Relaxed point defects in Cd3O2S (Cc)

Each is one defect in a periodic cell, named by the atoms that it adds and removes. Nearby atoms may have rearranged, and its site needn't be the most stable one. Unless it was free, the lattice is the bulk crystal's, which may come from another functional.

One O vacancy (Cd24O15S8, charge +2), relaxed in r2SCAN:
47
Lattice="-5.3254 5.6857 6.1026 -5.3254 -5.6857 6.1026 7.6608 5.6857 6.1128" pbc="T T T"
Cd -1.372 2.481 2.698
Cd -1.119 -0.96 3.025
O -2.072 0.841 3.847
Cd -2.069 1.027 6.02
Cd -4.995 3.109 6.128
Cd -5.028 -1.213 6.299
Cd -1.782 4.538 6.338
Cd 4.685 4.542 6.405
O -2.925 -0.877 6.842
S 0.327 1.145 6.818
O -2.959 2.806 6.948
Cd 1.638 3.266 6.911
O 0.266 4.89 7.031
O 3.68 2.739 7.115
Cd -2.915 -0.514 8.939
Cd -2.852 2.701 9.15
Cd -2.719 6.47 9.21
Cd 0.464 8.277 9.204
Cd -6.051 1.155 9.328
Cd 3.848 2.39 9.337
Cd 0.094 4.807 9.268
Cd 0.375 1.114 9.362
Cd 3.418 6.712 9.477
O 2.47 0.816 9.949
O -0.792 2.901 9.901
S 2.479 4.448 9.894
S -7.107 -1.069 9.95
S -0.796 -1.073 10
O -3.982 0.981 10.009
O 2.487 8.59 10.035
O -7.159 2.877 10.058
S -4.11 4.661 10.079
O -0.773 6.656 10.059
Cd 2.29 0.857 12.143
Cd -0.679 3.108 12.079
Cd -4.127 0.986 12.209
Cd -6.976 3.153 12.248
Cd -0.893 6.602 12.273
Cd -3.867 4.581 12.592
S -8.3 1.1 12.929
O 1.396 2.737 12.859
S 1.532 6.667 12.957
S -1.751 1.05 13.066
O -5 2.792 13.113
O -1.75 4.748 13.068
O 1.463 10.434 13.062
Cd -1.886 4.684 15.28

One S vacancy (Cd24O16S7, charge +2), relaxed in r2SCAN:
47
Lattice="-5.3254 5.6857 6.1026 -5.3254 -5.6857 6.1026 7.6608 5.6857 6.1128" pbc="T T T"
Cd -1.114 -0.885 3.027
Cd -0.798 2.659 3.135
O -1.948 0.946 3.908
O 1.27 2.979 3.921
Cd -1.596 -2.388 6.074
Cd -2.176 0.827 6.102
Cd -4.989 3.093 6.105
Cd 1.553 3.144 6.186
Cd -5.091 -1.184 6.335
Cd -1.596 4.103 6.295
Cd 4.677 4.462 6.328
S 0.278 1.021 6.777
O -2.992 -1.04 6.972
O -2.994 2.672 6.997
O 3.554 2.712 6.971
O 0.294 4.79 6.983
Cd -3.122 -0.893 9.181
Cd -2.754 2.556 9.219
Cd 3.71 2.588 9.194
Cd 0.119 4.783 9.204
Cd 0.466 8.285 9.17
Cd 0.39 1.189 9.274
Cd -6.07 1.211 9.424
Cd 3.613 6.861 9.405
Cd -2.89 6.917 9.735
S -3.981 4.703 9.785
S -0.721 -1.005 9.934
O -3.991 0.937 10.015
O 2.485 0.939 10.003
O -0.727 2.922 10.014
S 2.509 4.653 9.962
O -0.782 6.642 9.972
O 2.479 8.621 10.012
S -7.315 -0.902 10.08
O -7.258 2.938 10.067
Cd 1.958 0.914 12.088
Cd -4.1 0.909 12.212
Cd -0.575 3.11 12.232
Cd -0.84 6.582 12.232
Cd -3.853 4.499 12.347
S -1.715 1.005 13.006
O -5.036 2.739 13.032
O -1.794 4.757 13.029
S 1.511 6.702 13.049
O 1.47 10.431 13.047
O 1.48 2.732 13.125
Cd -2.011 4.762 15.235

One Cd vacancy (Cd23O16S8, charge -1, atomic moments summing to 0.8 μB), relaxed in r2SCAN:
47
Lattice="-5.3254 5.6857 6.1026 -5.3254 -5.6857 6.1026 7.6608 5.6857 6.1128" pbc="T T T"
Cd -1.037 -0.933 3.086
O -2.103 0.657 4.033
O 1.68 2.984 4.102
Cd -2.089 0.9 6.15
Cd -5.003 3.129 6.114
Cd -1.77 4.413 6.105
Cd -5.318 -4.776 6.158
Cd 1.534 3.13 6.225
Cd -5.072 -1.133 6.348
Cd 4.671 4.537 6.37
O -2.978 2.767 6.935
O 0.25 4.784 6.922
O -2.992 -0.958 7.002
S 0.28 1.077 6.992
O 3.581 2.776 7.058
Cd -2.851 2.598 9.139
Cd 0.03 4.798 9.113
Cd -3.143 -0.892 9.209
Cd 0.438 8.314 9.227
Cd 3.737 2.613 9.268
Cd -6.21 0.988 9.43
Cd -2.931 6.868 9.377
Cd 3.677 6.946 9.409
Cd 0.499 1.271 9.5
S -7.02 -1.388 9.725
S 2.448 4.712 9.913
S -0.683 -0.919 9.974
O 2.591 0.893 10.023
O -4.055 0.958 9.986
O -7.2 2.852 10.044
O -0.824 2.953 9.959
S -3.984 4.67 10.024
O -0.778 6.641 9.986
O 2.486 8.677 10.007
Cd -4.23 0.954 12.19
Cd -0.696 3.152 12.187
Cd -0.948 6.647 12.19
Cd -7.115 3.083 12.255
Cd -3.945 4.566 12.533
O 1.386 2.801 12.569
S -8.22 0.909 12.969
S -1.838 1.039 13.021
S 1.454 6.74 13
O -5.076 2.779 13.103
O -1.831 4.815 13.056
O 1.446 10.444 13.084
Cd -1.766 4.777 15.296

One interstitial O atom (Cd24O17S8, charge -1, atomic moments summing to 0.8 μB), relaxed in r2SCAN:
49
Lattice="-5.3254 5.6857 6.1026 -5.3254 -5.6857 6.1026 7.6608 5.6857 6.1128" pbc="T T T"
Cd -1.022 -0.918 3.121
Cd -0.667 2.601 3.119
O 1.384 3.024 3.848
O -1.848 0.935 3.973
Cd -5.039 3.134 6.107
Cd 1.585 3.213 6.063
Cd -2.038 0.894 6.216
Cd -5.11 -1.194 6.316
Cd -1.803 4.497 6.3
Cd 4.681 4.542 6.51
S 0.517 1.05 6.731
O -3.023 -1.038 6.823
O -3.021 2.807 6.83
O 0.28 4.75 6.941
O 3.539 2.754 7.01
O 6.79 4.78 7.023
O -1.734 0.824 8.427
Cd -3.028 -0.834 9.086
Cd -2.797 2.579 9.146
Cd 3.659 2.572 9.223
Cd 0.111 4.75 9.152
Cd 0.477 8.192 9.181
Cd 0.304 1.16 9.333
Cd -6.126 1.156 9.357
Cd -2.867 6.89 9.385
Cd 3.73 6.896 9.49
S -7.286 -1.029 9.9
S -3.938 4.637 9.93
S 2.52 4.707 9.928
O 2.423 0.931 10
O -7.271 2.917 9.977
O -0.786 6.585 9.993
O 2.486 8.608 10.002
S -0.655 -1.168 10.134
O -4.1 0.905 10.055
O -0.696 2.988 10.101
Cd -4.17 0.912 12.215
Cd 2.293 0.915 12.202
Cd -7.087 3.051 12.197
Cd -0.967 6.607 12.201
Cd -0.556 3.115 12.266
Cd -3.869 4.434 12.431
S -8.287 0.987 12.983
S 1.44 6.71 12.963
S -1.791 1.06 13.075
O -5.066 2.738 13.077
O 1.456 2.728 13.12
O -1.798 4.756 13.065
Cd -2.031 4.786 15.261

One interstitial Cd atom (Cd25O16S8, charge +2), relaxed in r2SCAN:
49
Lattice="-5.3254 5.6857 6.1026 -5.3254 -5.6857 6.1026 7.6608 5.6857 6.1128" pbc="T T T"
Cd -0.918 -1.067 2.925
Cd -0.532 2.534 3.056
O -1.799 0.83 3.626
O 1.435 2.737 3.984
Cd -1.895 0.865 5.791
Cd -5.23 -4.737 6.043
Cd -1.858 -2.404 6.211
Cd 1.513 3.065 6.186
Cd -5.069 -1.019 6.285
O -3.145 2.622 6.384
Cd -1.937 4.415 6.369
Cd 4.62 4.648 6.383
S 0.345 0.937 6.853
O 6.765 4.828 6.85
O -5.974 -2.882 6.974
O 3.551 2.845 6.995
O 0.159 4.592 7.016
O -3.013 -0.662 7.056
Cd -3.847 1.612 8.068
Cd 0.378 8.269 9.066
Cd 3.698 2.715 9.212
Cd 0.126 4.727 9.243
Cd -3.04 -1.151 9.252
Cd 0.5 1.16 9.347
Cd 3.766 6.981 9.332
Cd -2.831 6.635 9.39
Cd -6.394 1.075 9.695
S -3.784 4.267 9.715
O 2.443 8.646 9.737
S -7.27 -1.204 9.918
S 2.567 4.844 9.922
S -0.669 -0.99 9.977
O -4.081 0.751 10.047
O 2.592 0.973 9.956
O -0.726 6.608 9.996
O -7.261 2.996 10.105
O -0.437 2.89 10.269
Cd -2.457 2.245 10.558
Cd 2.396 8.879 11.878
Cd -0.966 6.718 12.178
Cd -3.863 4.485 12.3
Cd -4.496 0.804 12.405
Cd -0.327 3.234 12.517
S -1.945 1.155 12.893
O -1.773 4.807 12.93
S -8.171 1.04 12.985
O -5.112 2.805 12.955
S 1.413 6.836 13.179
Cd -1.967 4.84 15.135

O in place of one Cd atom (Cd23O17S8, charge -2), loosely relaxed in r2SCAN:
48
Lattice="-5.3254 5.6857 6.1026 -5.3254 -5.6857 6.1026 7.6608 5.6857 6.1128" pbc="T T T"
Cd -1.102 -0.767 3.13
O 1.69 2.923 4.104
O -2.088 0.789 4.175
Cd -5.144 -4.943 6.142
Cd -1.58 4.099 6.079
Cd 1.571 3.003 6.23
Cd -5.02 3.087 6.159
Cd -2.173 0.73 6.299
Cd 4.656 4.585 6.396
Cd -5.263 -1.45 6.553
O 0.33 4.729 6.919
O -2.996 2.7 6.957
O -3.112 -1.122 7.092
O 3.629 2.769 7.056
S 0.197 1.132 7.215
O -6.556 -2.027 8.434
Cd 0.106 4.816 9.135
Cd -2.85 2.63 9.179
Cd 0.399 8.381 9.244
Cd -3.096 -0.911 9.309
Cd 3.726 2.672 9.278
Cd -2.908 6.847 9.301
Cd -6.138 1.206 9.369
Cd 3.637 6.883 9.527
S -7.113 -1.161 9.662
Cd 0.594 1.499 9.832
S -0.616 -0.811 10.018
O 2.704 0.871 9.984
O -4.042 0.964 10.023
O -0.909 3.084 10.017
S -4.045 4.701 10.027
S 2.462 4.707 10.041
O -0.771 6.67 9.963
O -7.204 2.962 10.067
O 2.456 8.662 10.053
O 1.303 2.455 11.964
Cd -4.248 0.966 12.237
Cd -0.915 6.643 12.173
Cd -7.165 3.027 12.279
Cd -0.691 3.134 12.32
Cd -4.042 4.675 12.534
S -8.054 0.702 12.884
O -1.885 4.826 13.004
S 1.487 6.662 12.979
S -1.888 1.051 13.116
O -5.1 2.82 13.109
O 1.442 10.401 13.144
Cd -1.942 4.73 15.209

O in place of one Cd atom (Cd23O17S8, charge -4), relaxed in r2SCAN:
48
Lattice="-5.3254 5.6857 6.1026 -5.3254 -5.6857 6.1026 7.6608 5.6857 6.1128" pbc="T T T"
Cd -0.918 -0.862 3.28
Cd -0.674 2.551 3.26
O -1.957 0.928 4.047
O 1.345 2.964 4.019
Cd 4.962 4.96 6.001
Cd 1.513 3.219 6.242
Cd -5.048 -1.435 6.306
Cd -2.102 0.983 6.266
Cd -5.174 3.115 6.251
O 3.639 3.021 6.48
Cd -2.056 4.712 6.654
O -3 -0.907 6.925
S 0.321 1.073 6.893
O 0.145 4.79 7.027
O -3.098 2.796 7.05
O -6.453 -2.473 7.429
Cd 4.262 2.912 8.643
Cd -3.175 -0.94 9.143
Cd -6.15 1.129 9.313
Cd -2.711 2.548 9.265
Cd 0.193 4.763 9.259
Cd 0.521 8.257 9.268
Cd 0.99 1.22 9.448
Cd 3.614 6.816 9.517
Cd -2.716 6.971 9.495
S -0.737 -1.001 9.582
O -0.673 2.881 9.839
S 2.641 4.492 9.931
O -4.029 0.925 9.976
S -3.844 4.704 10.049
O -0.652 6.598 10.104
O 2.566 8.677 10.106
O -7.072 2.9 10.202
S -7.154 -1.003 10.278
O 0.949 0.962 11.543
Cd -0.348 2.694 12.11
Cd -4.328 0.896 12.171
Cd -7.164 2.985 12.391
Cd -1.113 6.551 12.428
Cd -3.863 4.485 12.583
O -1.705 4.456 12.866
S 1.449 6.534 12.932
S -2.04 1.002 13.147
O -5.08 2.73 13.116
S -8.676 1.132 13.17
O 0.926 9.694 13.591
O -2.215 6.717 14.794
Cd -1.67 4.654 15.107

O in place of one Cd atom (Cd23O17S8, charge -1, atomic moments summing to 0.8 μB), relaxed in r2SCAN:
48
Lattice="-5.3254 5.6857 6.1026 -5.3254 -5.6857 6.1026 7.6608 5.6857 6.1128" pbc="T T T"
Cd -1.094 -0.721 3.146
O 1.694 2.9 4.094
O -2.052 0.877 4.151
Cd -5.209 -4.928 6.199
Cd 1.561 2.992 6.221
Cd -5.072 3.067 6.166
Cd -2.162 0.719 6.274
Cd -1.654 4.094 6.269
Cd -5.209 -1.424 6.441
Cd 4.627 4.586 6.417
O 0.31 4.713 6.894
O -3.06 2.64 6.973
O -3.104 -1.125 7.073
O 3.617 2.753 7.056
S 0.204 1.112 7.205
O -6.263 -1.976 8.738
Cd 0.119 4.824 9.116
Cd -2.859 2.562 9.187
Cd 0.407 8.381 9.244
Cd -3.093 -0.944 9.29
Cd -6.09 1.35 9.291
Cd 3.738 2.668 9.27
Cd -2.914 6.83 9.281
Cd 3.655 6.891 9.51
S -7.026 -1.134 9.777
Cd 0.608 1.452 9.795
O -0.885 3.047 9.93
O -0.768 6.666 9.935
S -0.621 -0.828 10.03
O -4.081 0.909 10.025
O 2.729 0.87 10.034
S -4.017 4.666 9.992
S 2.472 4.703 9.977
O -7.211 3.001 10.074
O 2.495 8.686 10.051
O 1.263 2.506 12.106
Cd -0.951 6.66 12.129
Cd -4.259 0.955 12.244
Cd -0.791 3.122 12.17
Cd -7.142 3.026 12.288
Cd -4.05 4.664 12.497
S -8.099 0.728 12.868
O -1.873 4.826 13.001
S 1.446 6.605 12.954
S -1.897 1.076 13.101
O -5.084 2.817 13.113
O 1.419 10.383 13.162
Cd -2.04 4.752 15.158

O in place of one Cd atom (Cd23O17S8, charge -3, atomic moments summing to 0.9 μB), relaxed in r2SCAN:
48
Lattice="-5.3254 5.6857 6.1026 -5.3254 -5.6857 6.1026 7.6608 5.6857 6.1128" pbc="T T T"
Cd -0.641 2.513 3.151
Cd -0.907 -0.878 3.284
O 1.381 2.955 3.948
O -1.939 0.928 4.012
Cd 4.835 4.888 6.125
Cd -2.11 0.958 6.227
Cd 1.473 3.207 6.176
Cd -5.022 -1.407 6.321
Cd -5.162 3.086 6.285
O 3.592 2.999 6.534
Cd -2.018 4.662 6.543
S 0.292 1.093 6.885
O -2.97 -0.926 6.974
O -3.076 2.778 7.035
O 0.157 4.803 6.998
Cd 4.256 2.884 8.7
Cd -3.088 -0.913 9.191
Cd -2.676 2.557 9.24
Cd 0.201 4.823 9.225
Cd -6.099 1.133 9.316
Cd 0.498 8.316 9.318
Cd 0.992 1.364 9.423
Cd -2.746 6.909 9.413
Cd 3.615 6.835 9.542
S -0.62 -0.838 9.71
O -0.637 2.923 9.876
S 2.636 4.508 9.927
O -3.988 0.94 9.998
S -3.837 4.674 10.072
O -0.68 6.636 10.089
O 2.552 8.68 10.141
S -7.107 -1.063 10.154
O -7.054 2.881 10.207
O 0.855 0.93 11.575
Cd -0.478 2.801 12.133
Cd -4.343 0.95 12.189
Cd -7.185 2.949 12.392
Cd -1.12 6.572 12.402
Cd -3.899 4.519 12.608
O -1.735 4.518 12.927
S 1.433 6.496 12.938
S -8.672 1.046 13.09
S -2.046 1.043 13.163
O -5.107 2.765 13.176
O 1.352 2.869 13.306
O 0.932 9.678 13.592
O -2.263 6.735 14.903
Cd -1.726 4.68 15.179

S in place of one Cd atom (Cd23O16S9, charge +4), loosely relaxed in r2SCAN:
48
Lattice="-5.3254 5.6857 6.1026 -5.3254 -5.6857 6.1026 7.6608 5.6857 6.1128" pbc="T T T"
O -0.427 -0.362 0.528
Cd -0.632 2.443 3.267
Cd -1.053 -0.942 3.386
O 1.378 2.881 3.941
O -1.975 0.897 3.969
Cd -4.919 3.191 5.957
Cd -1.747 4.425 6.078
S -5.183 -4.735 6.207
Cd -1.964 0.908 6.21
Cd 1.465 3.097 6.165
Cd -1.877 -2.546 6.264
Cd -5.045 -0.587 6.449
Cd 4.447 4.547 6.384
O -2.953 2.781 6.796
O 0.246 4.804 6.843
O -5.808 -3.611 6.931
S 0.408 0.992 7.009
O -3.013 -0.865 7.056
O 3.48 2.758 7.084
Cd -2.846 2.544 8.977
Cd 0.045 4.773 9.026
Cd 0.468 8.204 9.138
Cd 3.739 2.719 9.238
Cd -3.087 -0.931 9.279
Cd -2.869 6.82 9.367
Cd 0.323 1.063 9.488
Cd -6.017 1.289 9.466
Cd 3.552 6.649 9.552
S -7.071 -1.015 9.682
O -0.791 2.88 9.784
S -3.976 4.62 9.865
O -0.795 6.589 9.926
O 2.503 8.558 9.935
O -3.945 0.948 9.999
S -0.662 -1.115 10.057
O -7.303 2.91 10.15
S 2.304 4.539 10.174
O 2.415 1.11 10.844
Cd -0.97 3.091 11.872
Cd -1.003 6.676 12.125
Cd -4.125 0.956 12.2
Cd -4.01 4.47 12.391
S -8.498 0.914 12.837
O -1.847 4.781 12.866
O -5.156 2.719 13.041
S -1.723 1.089 13.144
S 1.296 7.131 13.085
Cd -1.689 4.291 14.935

S in place of one Cd atom (Cd23O16S9, charge +2), loosely relaxed in r2SCAN:
48
Lattice="-5.3254 5.6857 6.1026 -5.3254 -5.6857 6.1026 7.6608 5.6857 6.1128" pbc="T T T"
O -0.543 -0.501 0.92
Cd -0.974 -0.942 3.277
Cd -0.587 2.442 3.495
O -1.964 0.843 3.983
O 1.468 2.891 3.995
Cd -4.969 3.135 5.979
Cd -1.911 -2.655 6.195
Cd -2.116 0.841 6.194
Cd 1.53 3.169 6.214
Cd -1.791 4.445 6.174
Cd 4.536 4.606 6.212
Cd -5.076 -0.72 6.315
S -5.403 -4.824 6.434
O -3.01 2.757 6.838
S 0.246 1.122 6.877
O 0.239 4.825 6.88
O -3.068 -0.976 7.021
O 3.579 2.863 6.964
O -5.892 -3.708 7.306
Cd -2.8 2.51 9.012
Cd 0.111 4.803 9.08
Cd -3.051 -0.949 9.242
Cd 3.805 2.597 9.179
Cd 0.445 8.24 9.184
Cd 0.623 1.25 9.409
Cd -2.867 6.778 9.394
Cd 3.636 6.816 9.432
Cd -6.05 1.161 9.484
S -7.138 -1.101 9.768
O 2.676 0.9 9.75
O -0.753 2.903 9.801
S -0.596 -0.945 9.884
O 2.494 8.603 9.948
O -3.946 0.911 9.993
S -3.902 4.563 10.013
S 2.462 4.614 10.011
O -0.774 6.599 9.976
O -7.202 2.915 10.09
Cd -1.134 3.175 11.862
Cd -4.16 0.979 12.199
Cd -1.05 6.659 12.174
Cd -4.098 4.562 12.547
S -8.506 0.865 12.945
S -1.738 1.085 13.037
O -1.913 4.808 12.954
O -5.182 2.726 13.071
S 1.311 6.984 13.084
Cd -1.906 4.721 15.169

Cd in place of one O atom (Cd25O15S8, charge +2), loosely relaxed in r2SCAN:
48
Lattice="-5.3254 5.6857 6.1026 -5.3254 -5.6857 6.1026 7.6608 5.6857 6.1128" pbc="T T T"
Cd -1.599 2.174 2.502
Cd -0.865 -1.012 3.056
Cd 2.388 1.572 3.25
O -2.091 0.667 3.915
Cd 0.498 3.118 4.661
Cd -2.125 0.907 6.125
Cd -5.024 3.035 6.132
Cd 4.791 4.592 6.288
Cd -4.999 -1.322 6.352
Cd -1.933 4.56 6.463
S 0.379 1.354 6.672
O -2.923 -0.972 6.94
O -2.986 2.736 6.946
O 0.241 4.877 6.925
O 3.841 2.813 7.156
Cd 1.845 3.498 7.327
Cd -3.048 -1.042 9.163
Cd -2.882 2.543 9.151
Cd -0.237 4.963 9.197
Cd 0.523 8.393 9.151
Cd -6.013 0.981 9.317
Cd 0.506 1.28 9.285
Cd 4.003 2.441 9.384
Cd 3.364 6.546 9.566
O 2.592 0.823 9.848
O -0.804 2.943 9.813
S -0.634 -0.867 9.889
S 2.257 4.344 9.89
S -3.778 4.833 9.862
S -7.056 -1.306 9.996
O -3.942 0.821 9.997
O -6.978 2.818 10.045
O -0.851 6.864 9.981
O 2.556 8.525 10.026
Cd 2.384 0.817 12.049
Cd -0.718 3.124 11.987
Cd -4.104 1.025 12.186
Cd -6.924 3.133 12.241
Cd -0.912 6.664 12.197
Cd -3.851 4.698 12.362
O 1.35 2.656 12.766
S 1.518 6.563 12.937
S -8.265 1.12 12.953
O -4.896 2.895 13.042
O -1.743 4.784 13.012
S -1.719 1.049 13.132
O 1.539 10.439 13.058
Cd -1.884 4.617 15.199

Cd in place of one O atom (Cd25O15S8, charge +4), loosely relaxed in r2SCAN:
48
Lattice="-5.3254 5.6857 6.1026 -5.3254 -5.6857 6.1026 7.6608 5.6857 6.1128" pbc="T T T"
Cd -1.117 -0.805 2.974
Cd -0.782 2.73 3.018
O -1.964 1.029 3.811
O 1.12 2.871 4.171
Cd -1.934 1.701 5.813
Cd -4.907 3.261 6.104
Cd 1.291 2.825 6.435
Cd 4.672 4.24 6.517
Cd -1.938 5.034 6.519
O 6.75 4.794 6.869
O 3.401 2.55 6.952
O -2.927 3.117 7.044
O 0.188 4.698 6.972
S -0.068 0.637 7.078
Cd -1.459 -1.695 7.621
Cd -6.144 0.965 8.796
Cd 3.686 2.405 9.19
Cd -2.895 2.644 9.247
Cd 0.028 4.67 9.213
Cd 3.604 6.881 9.332
Cd -2.885 7.042 9.404
O -7.176 2.835 9.488
Cd 0.563 8.193 9.472
Cd 0.253 1.054 9.596
S 2.54 4.6 9.651
S -4.034 4.835 9.829
O -0.803 6.595 9.899
S -1.101 -1.145 10.031
O 2.379 0.874 10.044
O -0.855 2.863 10.047
O 2.558 8.673 10.001
S -7.264 -0.884 10.09
Cd -3.658 -0.774 10.147
O -4.355 1.231 10.249
Cd -6.174 2.408 11.307
Cd 2.349 4.331 12.052
Cd -0.889 6.551 12.123
Cd 2.316 0.948 12.233
Cd -0.676 3.051 12.252
Cd -3.746 4.567 12.289
S 1.656 6.665 12.521
Cd -4.037 0.845 12.692
S -1.629 0.866 12.936
S -8.22 1.875 12.936
O -1.743 4.769 13.048
O -4.946 2.838 13.126
O 1.395 2.755 13.068
Cd -1.959 4.815 15.226

Cd in place of one O atom (Cd25O15S8, charge +3, atomic moments summing to 0.6 μB), relaxed in r2SCAN:
48
Lattice="-5.3254 5.6857 6.1026 -5.3254 -5.6857 6.1026 7.6608 5.6857 6.1128" pbc="T T T"
Cd -1.553 2.235 2.519
Cd -0.982 -1.01 3.024
O -2.097 0.716 3.889
Cd 0.413 3.364 4.864
Cd -2.071 0.976 6.077
Cd -5.007 3.032 6.131
Cd -4.97 -1.33 6.331
Cd 4.791 4.559 6.284
Cd -2.018 4.675 6.472
S 0.464 1.358 6.615
O 0.259 4.791 6.785
O -2.891 -0.92 6.875
O -2.949 2.783 6.936
O 3.895 2.772 7.175
Cd 1.905 3.465 7.404
Cd -2.971 -0.822 9.045
Cd -2.89 2.579 9.134
Cd -0.196 4.904 9.16
Cd 0.511 8.318 9.185
Cd -6.03 1.04 9.283
Cd 0.482 1.232 9.252
Cd 3.988 2.394 9.411
Cd -2.946 7.024 9.425
Cd 3.375 6.567 9.532
O -0.807 2.909 9.79
S -0.647 -0.932 9.881
O 2.561 0.801 9.852
S 2.269 4.358 9.871
S -3.918 4.752 9.934
S -7.057 -1.244 9.988
O -3.969 0.854 10
O -0.853 6.774 9.994
O 2.545 8.52 10.031
O -7.014 2.822 10.07
Cd 2.334 0.819 12.049
Cd -0.709 3.099 11.973
Cd -4.08 1.02 12.199
Cd -0.862 6.623 12.228
Cd -6.891 3.151 12.25
Cd -3.836 4.646 12.432
O 1.357 2.679 12.766
S 1.572 6.549 12.917
S -8.337 1.221 13.026
O -1.726 4.754 13.015
O 1.54 10.425 13.044
S -1.705 1.019 13.1
O -4.897 2.852 13.085
Cd -1.919 4.597 15.192

Cd in place of one S atom (Cd25O16S7, charge +2), relaxed in r2SCAN:
48
Lattice="-5.3254 5.6857 6.1026 -5.3254 -5.6857 6.1026 7.6608 5.6857 6.1128" pbc="T T T"
Cd -1.139 -1.043 3.233
Cd -0.723 2.563 3.215
O 1.394 2.86 3.747
O -1.922 0.892 3.971
Cd 1.567 3.037 5.968
Cd -2.156 0.85 6.168
Cd -5.028 3.079 6.18
Cd -1.65 -2.475 6.392
Cd -5.087 -1.192 6.412
Cd 4.606 4.459 6.376
Cd -1.52 4.044 6.486
O 3.512 2.675 6.937
O 0.422 4.743 6.927
S 0.259 1.11 6.956
O -3.008 -0.955 7.052
O -3.027 2.688 7.056
Cd -2.833 6.909 8.788
Cd 3.68 2.6 9.111
Cd 0.202 4.817 9.164
Cd 0.515 8.313 9.198
Cd -3.069 -0.872 9.261
Cd -6.007 1.197 9.325
Cd -2.753 2.634 9.299
Cd 0.523 1.25 9.462
Cd 3.643 6.861 9.455
S -3.967 4.817 9.788
O -0.849 6.665 9.772
S -0.639 -0.948 9.984
O -3.972 0.968 10.042
O -0.687 2.981 10.038
S 2.554 4.639 10.024
O 2.522 8.636 10.073
S -7.287 -0.922 10.162
O 2.677 0.919 10.295
O -7.333 2.732 10.263
Cd -8.393 0.928 11.737
Cd -0.977 6.604 11.993
Cd -4.097 0.958 12.247
Cd -0.638 3.195 12.256
Cd -3.908 4.652 12.311
Cd 1.79 0.883 12.417
S -1.699 1.041 13.05
O -1.844 4.846 13.043
S 1.371 6.678 12.988
O -4.94 2.832 13.062
O 1.369 2.812 13.225
O 1.363 10.327 13.219
Cd -2.01 4.747 15.216

Cd in place of one S atom (Cd25O16S7, charge +4), relaxed in r2SCAN:
48
Lattice="-5.3254 5.6857 6.1026 -5.3254 -5.6857 6.1026 7.6608 5.6857 6.1128" pbc="T T T"
Cd -1.207 -0.961 3.135
Cd -0.752 2.516 3.189
O 1.276 2.963 3.877
O -1.959 0.903 3.992
Cd 1.496 3.125 6.109
Cd -2.191 0.843 6.186
Cd -4.973 3.101 6.157
Cd -1.453 -2.272 6.3
Cd 4.642 4.404 6.257
Cd -1.525 4.038 6.403
Cd -5.075 -1.214 6.451
S 0.28 1.038 6.847
O 3.502 2.673 6.874
O -2.983 -1.035 7.035
O 0.35 4.805 6.99
O -2.995 2.692 7.058
Cd 3.481 2.802 8.997
Cd -3.078 -0.886 9.247
Cd 0.138 4.804 9.2
Cd 0.515 8.254 9.212
Cd 0.408 1.21 9.341
Cd -5.894 1.299 9.341
Cd -2.702 2.595 9.279
Cd 3.629 6.878 9.423
Cd -2.888 6.881 9.705
S -4.053 4.687 9.778
S -0.65 -0.999 9.904
O -0.79 6.645 9.956
S -7.279 -0.886 10.142
O -3.913 0.954 10.067
O -0.676 2.951 10.052
S 2.485 4.725 10.089
O 2.513 8.63 10.073
O 2.577 0.967 10.206
O -7.364 2.783 10.276
Cd -8.435 1.069 11.132
Cd -0.808 6.569 12.194
Cd -3.998 0.91 12.258
Cd 1.63 0.859 12.279
Cd -0.595 3.162 12.255
Cd -3.833 4.554 12.317
S -1.604 0.983 13.034
O -1.795 4.801 13.047
S 1.512 6.698 13.047
O -4.904 2.745 13.073
O 1.434 2.757 13.217
O 1.378 10.318 13.161
Cd -2.066 4.7 15.185

Cd in place of one S atom (Cd25O16S7, charge +3, atomic moments summing to 0.6 μB), relaxed in r2SCAN:
48
Lattice="-5.3254 5.6857 6.1026 -5.3254 -5.6857 6.1026 7.6608 5.6857 6.1128" pbc="T T T"
Cd -1.208 -0.988 3.159
Cd -0.773 2.566 3.191
O 1.284 2.957 3.871
O -1.947 0.906 3.978
Cd 1.501 3.117 6.106
Cd -2.157 0.854 6.176
Cd -4.981 3.105 6.159
Cd -1.544 -2.377 6.315
Cd 4.643 4.439 6.278
Cd -5.06 -1.232 6.413
Cd -1.579 4.12 6.394
S 0.291 1.043 6.884
O 3.511 2.691 6.88
O -2.981 -0.999 7.034
O -2.991 2.701 7.042
O 0.338 4.798 6.976
Cd 3.573 2.719 9.03
Cd -3.081 -0.88 9.242
Cd 0.148 4.797 9.193
Cd 0.513 8.266 9.212
Cd -5.945 1.264 9.323
Cd -2.708 2.588 9.265
Cd 0.472 1.212 9.385
Cd 3.63 6.879 9.434
Cd -2.891 6.884 9.585
S -4.042 4.692 9.792
S -0.654 -0.989 9.912
O -0.796 6.643 9.932
O -3.942 0.958 10.05
O -0.68 2.943 10.04
S 2.509 4.693 10.043
S -7.284 -0.881 10.097
O 2.514 8.641 10.066
O 2.63 0.954 10.189
O -7.371 2.756 10.227
Cd -8.424 1.065 11.409
Cd -4.043 0.923 12.245
Cd -0.608 3.147 12.249
Cd -0.838 6.575 12.175
Cd 1.794 0.865 12.335
Cd -3.865 4.559 12.327
S -1.657 0.996 13.041
O -1.812 4.796 13.032
S 1.506 6.684 13.004
O -4.935 2.757 13.078
O 1.409 2.771 13.209
O 1.378 10.327 13.173
Cd -2.04 4.729 15.192
